Relaxed structures from a DFT study of the Si adatom on Os/Si-terminated CsCl-type OsSi(110)

They can include metastable forms and reference structures, such as a clean host or a free molecule. Learned potentials proposed many of the starting structures, and made any amorphous part.

The clean face (5 Os and 5 Si atoms), relaxed in r2SCAN with the first 4 atoms held:
10
Lattice="2.9359 0 0 0 4.152 0 0 0 23" pbc="T T F"
Os 0 0 6.5
Si 1.468 2.076 6.5
Si 1.468 0 8.576
Os 0 2.076 8.576
Os 0 0 10.632
Si 1.468 2.076 10.653
Os 0 2.076 12.677
Si 1.468 0 12.764
Os 0 0 14.711
Si 1.468 2.076 14.857

A slab (40 Os and 40 Si atoms), relaxed in r2SCAN with the first 32 atoms held:
80
Lattice="5.8718 -8.304 0 5.8718 8.304 0 0 0 23" pbc="T T F"
Si 4.404 -6.228 6.5
Os 2.936 -4.152 6.5
Os 5.872 -4.152 6.5
Si 1.468 -2.076 6.5
Si 4.404 -2.076 6.5
Si 7.34 -2.076 6.5
Os 0 0 6.5
Os 2.936 0 6.5
Os 5.872 0 6.5
Os 8.808 0 6.5
Si 1.468 2.076 6.5
Si 4.404 2.076 6.5
Si 7.34 2.076 6.5
Os 2.936 4.152 6.5
Os 5.872 4.152 6.5
Si 4.404 6.228 6.5
Os 5.872 -6.228 8.576
Si 4.404 -4.152 8.576
Si 7.34 -4.152 8.576
Os 2.936 -2.076 8.576
Os 5.872 -2.076 8.576
Os 8.808 -2.076 8.576
Si 1.468 0 8.576
Si 4.404 0 8.576
Si 7.34 0 8.576
Si 10.276 0 8.576
Os 2.936 2.076 8.576
Os 5.872 2.076 8.576
Os 8.808 2.076 8.576
Si 4.404 4.152 8.576
Si 7.34 4.152 8.576
Os 5.872 6.228 8.576
Os 2.936 -4.152 10.634
Os 5.872 -4.152 10.634
Os 0 0 10.634
Os 2.936 0 10.634
Os 5.872 0 10.634
Os 8.808 0 10.634
Os 2.936 4.152 10.634
Os 5.872 4.152 10.634
Si 4.404 -6.228 10.654
Si 1.468 -2.076 10.654
Si 4.404 -2.076 10.654
Si 7.34 -2.076 10.654
Si 1.468 2.076 10.654
Si 4.404 2.076 10.654
Si 7.34 2.076 10.654
Si 4.404 6.228 10.654
Os 5.872 -6.228 12.68
Os 2.936 -2.076 12.68
Os 5.872 -2.076 12.68
Os 8.808 -2.076 12.68
Os 2.936 2.076 12.68
Os 5.872 2.076 12.68
Os 8.808 2.076 12.68
Os 5.872 6.228 12.68
Si 4.404 -4.152 12.765
Si 7.34 -4.152 12.765
Si 1.468 0 12.765
Si 4.404 0 12.765
Si 7.34 0 12.765
Si 10.276 0 12.765
Si 4.404 4.152 12.765
Si 7.34 4.152 12.765
Os 2.936 -4.152 14.714
Os 5.872 -4.152 14.714
Os 0 0 14.714
Os 2.936 0 14.714
Os 5.872 0 14.714
Os 8.808 0 14.714
Os 2.936 4.152 14.714
Os 5.872 4.152 14.714
Si 4.404 -6.228 14.86
Si 1.468 -2.076 14.86
Si 4.404 -2.076 14.86
Si 7.34 -2.076 14.86
Si 1.468 2.076 14.86
Si 4.404 2.076 14.86
Si 7.34 2.076 14.86
Si 4.404 6.228 14.86

A slab (40 Os and 41 Si atoms), relaxed in r2SCAN with the first 32 atoms held:
81
Lattice="5.8718 -8.304 0 5.8718 8.304 0 0 0 23" pbc="T T F"
Si 4.404 -6.228 6.5
Os 2.936 -4.152 6.5
Os 5.872 -4.152 6.5
Si 1.468 -2.076 6.5
Si 4.404 -2.076 6.5
Si 7.34 -2.076 6.5
Os 0 0 6.5
Os 2.936 0 6.5
Os 5.872 0 6.5
Os 8.808 0 6.5
Si 1.468 2.076 6.5
Si 4.404 2.076 6.5
Si 7.34 2.076 6.5
Os 2.936 4.152 6.5
Os 5.872 4.152 6.5
Si 4.404 6.228 6.5
Os 5.872 -6.228 8.576
Si 4.404 -4.152 8.576
Si 7.34 -4.152 8.576
Os 2.936 -2.076 8.576
Os 5.872 -2.076 8.576
Os 8.808 -2.076 8.576
Si 1.468 0 8.576
Si 4.404 0 8.576
Si 7.34 0 8.576
Si 10.276 0 8.576
Os 2.936 2.076 8.576
Os 5.872 2.076 8.576
Os 8.808 2.076 8.576
Si 4.404 4.152 8.576
Si 7.34 4.152 8.576
Os 5.872 6.228 8.576
Os 5.87 -8.287 10.645
Si 4.404 -6.228 10.647
Os 5.87 -4.152 10.629
Si 4.404 -2.076 10.648
Os 2.937 0.018 10.645
Os 5.87 -0.018 10.645
Os 8.809 -0.017 10.645
Si 4.404 2.076 10.648
Os 2.937 4.152 10.629
Os 5.876 4.152 10.627
Os 8.803 4.152 10.627
Si 4.404 6.228 10.648
Si 7.34 -6.22 10.661
Si 1.468 -2.071 10.651
Si 7.34 -2.084 10.661
Si 7.34 2.071 10.651
Os 5.869 -6.187 12.714
Si 4.36 -4.152 12.706
Os 2.935 -2.07 12.67
Os 5.869 -2.117 12.714
Os 8.81 -2.116 12.713
Os 2.938 2.118 12.714
Os 5.872 2.07 12.67
Os 8.807 2.071 12.67
Si 4.448 4.152 12.706
Os 5.873 6.233 12.67
Si 7.34 -4.152 12.821
Si 1.468 -0.002 12.76
Si 4.404 0 12.767
Si 7.34 0.002 12.759
Si 10.276 0 12.767
Si 7.34 4.152 12.758
Os 2.955 -4.151 14.694
Os 2.936 -0.012 14.708
Os 5.872 0.011 14.708
Os 8.808 0.013 14.708
Os 5.853 4.15 14.694
Os 5.871 8.29 14.708
Os 5.843 -4.154 14.813
Si 7.34 -2.013 14.804
Si 1.467 2.012 14.804
Os 2.965 4.156 14.813
Si 4.389 -2.062 14.876
Si 4.419 2.062 14.876
Si 7.34 2.087 14.852
Si 10.259 2.062 14.876
Si 4.42 6.242 14.876
Si 7.34 6.216 14.852
Si 7.339 -4.16 16.642

A slab (40 Os and 41 Si atoms), relaxed in r2SCAN with the first 32 atoms held:
81
Lattice="5.8718 -8.304 0 5.8718 8.304 0 0 0 23" pbc="T T F"
Si 4.404 -6.228 6.5
Os 2.936 -4.152 6.5
Os 5.872 -4.152 6.5
Si 1.468 -2.076 6.5
Si 4.404 -2.076 6.5
Si 7.34 -2.076 6.5
Os 0 0 6.5
Os 2.936 0 6.5
Os 5.872 0 6.5
Os 8.808 0 6.5
Si 1.468 2.076 6.5
Si 4.404 2.076 6.5
Si 7.34 2.076 6.5
Os 2.936 4.152 6.5
Os 5.872 4.152 6.5
Si 4.404 6.228 6.5
Os 5.872 -6.228 8.576
Si 4.404 -4.152 8.576
Si 7.34 -4.152 8.576
Os 2.936 -2.076 8.576
Os 5.872 -2.076 8.576
Os 8.808 -2.076 8.576
Si 1.468 0 8.576
Si 4.404 0 8.576
Si 7.34 0 8.576
Si 10.276 0 8.576
Os 2.936 2.076 8.576
Os 5.872 2.076 8.576
Os 8.808 2.076 8.576
Si 4.404 4.152 8.576
Si 7.34 4.152 8.576
Os 5.872 6.228 8.576
Os 5.875 -4.154 10.634
Os 8.804 -4.154 10.634
Os 2.94 -4.147 10.628
Si 4.404 -2.076 10.646
Os 0.004 0.002 10.634
Os 2.933 0.002 10.634
Os 5.867 -0.005 10.629
Os 8.812 -0.005 10.629
Os 5.867 4.157 10.628
Si 4.404 6.228 10.646
Si 4.428 -6.228 10.677
Si 1.468 -2.071 10.663
Si 7.34 -2.081 10.663
Si 1.468 2.076 10.653
Si 4.38 2.076 10.677
Si 7.34 2.076 10.657
Os 5.848 -6.228 12.687
Si 4.371 -4.151 12.726
Os 2.929 -2.064 12.682
Os 5.878 -2.088 12.683
Os 8.801 -2.088 12.682
Si 4.437 -0.001 12.728
Si 10.243 -0.001 12.727
Os 2.96 2.076 12.687
Os 5.88 2.076 12.664
Os 8.8 2.076 12.664
Si 4.437 4.153 12.727
Os 5.878 6.24 12.683
Si 7.34 0.012 12.764
Si 7.34 4.14 12.765
Si 7.34 -4.191 12.852
Si 1.468 0.039 12.852
Os 5.851 0.04 14.702
Os 8.829 0.04 14.702
Os 5.85 4.112 14.702
Os 8.83 4.113 14.702
Os 5.829 -4.054 14.779
Os 8.851 -4.054 14.78
Si 7.34 -1.973 14.78
Os 2.979 -0.097 14.78
Si 7.341 2.077 14.826
Si 7.34 6.124 14.779
Os 5.829 8.207 14.78
Si 4.572 -6.228 14.862
Si 4.405 -2.075 14.933
Si 4.234 2.076 14.862
Si 4.404 6.228 14.933
Si 7.34 -5.034 16.257
Si 1.468 0.884 16.257

A slab (40 Os and 41 Si atoms), relaxed in r2SCAN with the first 32 atoms held:
81
Lattice="5.8718 -8.304 0 5.8718 8.304 0 0 0 23" pbc="T T F"
Si 4.404 -6.228 6.5
Os 2.936 -4.152 6.5
Os 5.872 -4.152 6.5
Si 1.468 -2.076 6.5
Si 4.404 -2.076 6.5
Si 7.34 -2.076 6.5
Os 0 0 6.5
Os 2.936 0 6.5
Os 5.872 0 6.5
Os 8.808 0 6.5
Si 1.468 2.076 6.5
Si 4.404 2.076 6.5
Si 7.34 2.076 6.5
Os 2.936 4.152 6.5
Os 5.872 4.152 6.5
Si 4.404 6.228 6.5
Os 5.872 -6.228 8.576
Si 4.404 -4.152 8.576
Si 7.34 -4.152 8.576
Os 2.936 -2.076 8.576
Os 5.872 -2.076 8.576
Os 8.808 -2.076 8.576
Si 1.468 0 8.576
Si 4.404 0 8.576
Si 7.34 0 8.576
Si 10.276 0 8.576
Os 2.936 2.076 8.576
Os 5.872 2.076 8.576
Os 8.808 2.076 8.576
Si 4.404 4.152 8.576
Si 7.34 4.152 8.576
Os 5.872 6.228 8.576
Os 5.872 -8.297 10.634
Os 5.872 -4.158 10.634
Si 1.475 -2.067 10.649
Si 4.396 -2.085 10.649
Si 7.347 -2.085 10.649
Si 10.268 -2.067 10.649
Os 2.939 0.007 10.633
Os 5.872 -0.02 10.641
Os 8.804 0.007 10.633
Si 4.415 2.076 10.636
Si 7.328 2.076 10.636
Os 2.939 4.144 10.633
Os 8.804 4.144 10.633
Os 5.872 4.173 10.641
Si 4.408 -6.228 10.66
Si 7.336 -6.228 10.66
Os 5.872 -6.227 12.706
Os 2.935 -2.076 12.67
Os 5.871 -2.119 12.704
Os 8.807 -2.076 12.67
Os 2.949 2.076 12.671
Os 5.872 2.076 12.667
Os 8.794 2.076 12.671
Os 5.871 6.272 12.704
Si 4.405 -4.148 12.788
Si 7.338 -4.148 12.788
Si 1.466 -0.004 12.788
Si 4.412 -0.007 12.752
Si 7.331 -0.007 12.752
Si 10.276 -0.004 12.788
Si 4.411 4.16 12.752
Si 7.331 4.16 12.752
Os 2.978 -0.03 14.703
Os 5.871 -0.004 14.704
Os 8.765 -0.03 14.703
Os 2.978 4.18 14.702
Os 5.871 4.159 14.704
Os 8.765 4.18 14.703
Os 5.871 -8.209 14.81
Os 5.871 -4.245 14.81
Si 4.457 -2.121 14.85
Si 7.286 -2.121 14.85
Si 1.686 2.075 14.771
Si 10.056 2.075 14.771
Si 4.457 6.272 14.85
Si 7.286 6.272 14.85
Si 4.463 2.076 14.91
Si 7.279 2.076 14.911
Si 5.871 -6.227 16.469
